Relaxed structures from a DFT study of gaseous In(OH2); name: aquaindium

They can include metastable forms and fragments. An ion may have rearranged or come apart. Learned potentials proposed many of the starting structures.

The neutral form of In(OH2) (2 H, 1 In and 1 O atoms, doublet), relaxed in ωB97X-D3(BJ):
4
pbc="F F F"
In 0.469 -1.993 0.904
O 0.025 0.331 -0.274
H 0.292 1.162 0.131
H -0.786 0.499 -0.761

The cation of In(OH2) (2 H, 1 In and 1 O atoms, charge +1, singlet), relaxed in ωB97X-D3(BJ):
4
pbc="F F F"
In -1.172 1.685 -0.605
O 0.179 -0.258 0.093
H 1.097 -0.247 0.394
H -0.104 -1.181 0.119

The anion of In(OH2) (2 H, 1 In and 1 O atoms, charge -1, triplet), relaxed in ωB97X-D3(BJ):
4
pbc="F F F"
In -1.334 0.39 -2.065
O 0.668 -0.198 1.032
H 0.396 -0.812 0.333
H 0.27 0.62 0.7
